Relaxed structures: Fm-3m ErAs(100) on P42/mnm RuO2(110)

5 cells of ErAs(100) on 4 of RuO2(110), with [031] along [1-12]; the film is strained by −1.5% and −3.0% in the plane and +0.8% along its normal. The learned potential PET-MAD placed the film on the substrate, for up to three pairs of terminations. DFT then relaxed up to 6 Å on each side of the interface, with the rest of the substrate held and the rest of the film rigid, and the same atoms of each slab alone.

The interface (25 As, 25 Er, 64 O and 32 Ru atoms), relaxed in r2SCAN+rVV10:
146
Lattice="6.2205 6.3195 0 -6.2205 6.3195 0 0 0 40.32" pbc="T T F"
O -0.004 0.005 7.376
O -3.115 6.324 7.376
O -0.004 6.324 7.376
O 3.106 6.324 7.376
O -1.554 1.961 8.5
O 1.556 1.961 8.5
O -1.553 4.363 8.499
O 1.558 4.363 8.499
Ru -4.668 6.321 8.468
Ru -1.557 6.321 8.468
Ru 1.553 6.32 8.468
Ru 4.663 6.321 8.468
O -1.554 8.28 8.5
O 1.556 8.28 8.5
O -1.553 10.682 8.499
O 1.558 10.682 8.499
Ru -3.108 3.162 8.645
Ru 0.002 3.162 8.645
Ru 3.112 3.162 8.645
Ru 0.002 9.482 8.645
O 0.002 0.001 9.758
O -3.109 6.321 9.758
O 0.002 6.321 9.758
O 3.112 6.321 9.758
O -0.001 3.159 10.514
O 3.109 3.159 10.514
O -0.001 9.479 10.514
O 3.109 9.479 10.514
Ru 0.001 0.002 11.698
Ru -1.555 3.16 11.728
Ru 1.555 3.16 11.728
O -4.664 5.1 11.714
O -1.553 5.1 11.714
O 1.557 5.1 11.714
O 4.667 5.1 11.714
Ru -3.109 6.322 11.698
Ru 0.001 6.322 11.698
Ru 3.112 6.322 11.698
O -4.664 7.54 11.713
O -1.554 7.54 11.713
O 1.556 7.54 11.713
O 4.667 7.54 11.713
Ru -1.555 9.48 11.728
Ru 1.555 9.48 11.728
O -3.11 3.16 12.947
O 0 3.16 12.947
O 3.11 3.16 12.947
O 0 9.479 12.947
O 0 0 13.648
O -3.11 6.319 13.648
O 0 6.319 13.648
O 3.11 6.319 13.648
O -1.55 1.934 14.869
O 1.555 1.925 14.88
Ru -3.11 3.163 14.857
Ru 0 3.16 14.851
O -1.556 4.394 14.88
O 1.55 4.385 14.869
Ru -4.653 6.318 14.938
Ru -1.568 6.32 14.938
Ru 1.534 6.322 14.881
Ru 4.686 6.316 14.88
O -1.559 8.249 14.883
O 1.552 8.258 14.875
Ru -3.111 9.475 14.857
Ru 0 9.479 14.867
O -1.553 10.699 14.875
O 1.559 10.709 14.884
O 3.11 6.32 16.032
O -3.11 6.319 16.211
O -0.018 6.355 16.159
O 0.017 12.604 16.158
O -0.001 3.16 16.749
O -3.119 3.205 16.769
O -3.102 9.435 16.768
O -0.001 9.48 16.789
Ru 3.108 6.32 17.897
Ru 1.551 3.144 17.951
Ru -1.551 3.175 17.951
O 1.613 5.052 17.95
O 4.606 7.587 17.954
Ru -1.565 9.486 17.977
Ru 1.564 9.474 17.977
Ru -0.074 0.077 18.133
O 4.637 5.091 18.052
Ru 0.074 6.243 18.134
O 1.582 7.551 18.05
O -1.54 5.102 18.159
O -4.682 7.538 18.157
O -4.745 5.107 18.31
Ru -3.11 6.32 18.27
O -1.475 7.533 18.313
O -3.095 3.268 19.195
O -3.126 9.372 19.194
O 0.001 3.162 19.311
O -0.001 9.481 19.27
Er -0.735 7.888 20.602
Er 0.73 11.078 20.602
Er 1.758 2.666 20.781
Er -1.757 3.665 20.779
As 0.558 5.427 20.849
As -0.556 0.904 20.854
As -3.113 6.322 20.862
Er 3.112 6.326 21.313
As 1.902 8.709 21.43
As -1.905 10.259 21.429
Er -3.109 6.325 23.811
Er -0.579 1.244 23.906
As 1.841 2.544 23.881
As -1.839 3.786 23.88
Er 0.582 5.085 23.907
As -0.632 7.6 23.932
As 0.635 11.368 23.934
As 3.112 6.324 24.059
Er 1.877 8.877 24.096
Er -1.874 10.091 24.095
As -0.621 1.269 26.845
Er 1.868 2.533 26.845
Er -1.865 3.796 26.845
As 0.623 5.06 26.845
As -3.109 6.324 26.845
Er 3.112 6.324 26.845
Er -0.621 7.588 26.845
As 1.868 8.852 26.845
As -1.865 10.116 26.845
Er 0.623 11.38 26.845
As 1.865 2.536 29.747
As -1.867 3.8 29.747
As 3.109 6.328 29.747
As -0.623 7.592 29.747
As 0.621 11.384 29.747
Er -0.621 1.272 29.779
Er 0.623 5.064 29.779
Er -3.11 6.327 29.779
Er 1.867 8.855 29.779
Er -1.865 10.119 29.779
Er 1.865 2.538 32.596
Er -1.868 3.801 32.596
Er 3.109 6.329 32.596
Er -0.624 7.593 32.596
Er 0.621 11.385 32.596
As -0.622 1.273 32.76
As 0.622 5.065 32.76
As -3.111 6.329 32.76
As 1.866 8.857 32.76
As -1.866 10.121 32.76

The strained slab of Fm-3m ErAs(100) alone (25 As and 25 Er atoms), relaxed in r2SCAN+rVV10:
50
Lattice="6.2205 6.3195 0 -6.2205 6.3195 0 0 0 25.6" pbc="T T F"
As -0.619 1.27 6.968
As 0.625 5.061 6.968
As -3.107 6.325 6.968
As 1.87 8.853 6.968
As -1.863 10.117 6.968
Er 1.869 2.534 7.141
Er -1.863 3.797 7.141
Er 3.114 6.325 7.141
Er -0.619 7.589 7.141
Er 0.625 11.381 7.141
Er -0.619 1.269 9.907
As 1.87 2.533 9.938
As -1.863 3.797 9.938
Er 0.626 5.061 9.907
Er -3.107 6.325 9.907
As 3.114 6.325 9.938
As -0.619 7.589 9.938
Er 1.87 8.853 9.906
Er -1.863 10.117 9.906
As 0.625 11.381 9.938
As -0.618 1.269 12.801
Er 1.87 2.533 12.801
Er -1.862 3.797 12.801
As 0.626 5.061 12.801
As -3.107 6.325 12.801
Er 3.114 6.325 12.801
Er -0.619 7.589 12.801
As 1.87 8.853 12.801
As -1.862 10.117 12.801
Er 0.626 11.38 12.801
Er -0.619 1.272 15.735
As 1.867 2.537 15.704
As -1.865 3.801 15.704
Er 0.625 5.064 15.735
Er -3.107 6.328 15.735
As 3.111 6.329 15.704
As -0.621 7.592 15.704
Er 1.869 8.856 15.735
Er -1.863 10.12 15.735
As 0.623 11.384 15.704
Er 1.867 2.538 18.552
Er -1.865 3.802 18.552
Er 3.111 6.33 18.552
Er -0.621 7.594 18.552
Er 0.623 11.385 18.552
As -0.62 1.274 18.716
As 0.624 5.066 18.716
As -3.108 6.33 18.716
As 1.868 8.857 18.716
As -1.864 10.121 18.716
